Relaxed surfaces of Gd2SiB (Amm2)

Miller indices refer to the conventional cell with roughly a = 3.6 Å, b = 4.1 Å, c = 10.5 Å. A slab's termination, or an adsorbate's site, needn't be the most stable one. Unless it was free, the lattice is the bulk crystal's, which may come from another functional.

A (001) slab (2 B, 4 Gd and 2 Si atoms, net moment 0.6 μB), relaxed in r2SCAN with the first 4 atoms held:
8
Lattice="3.5978 0 0 0 4.1217 0 0 0 23.7926" pbc="T T F"
Si 1.799 0 9.76
Gd 0 2.061 10.793
Gd 1.799 0 12.999
B 0 2.061 13.933
Gd 1.799 2.061 7.74
B 0 0 8.635
Si 1.799 2.061 15.046
Gd 0 0 15.99
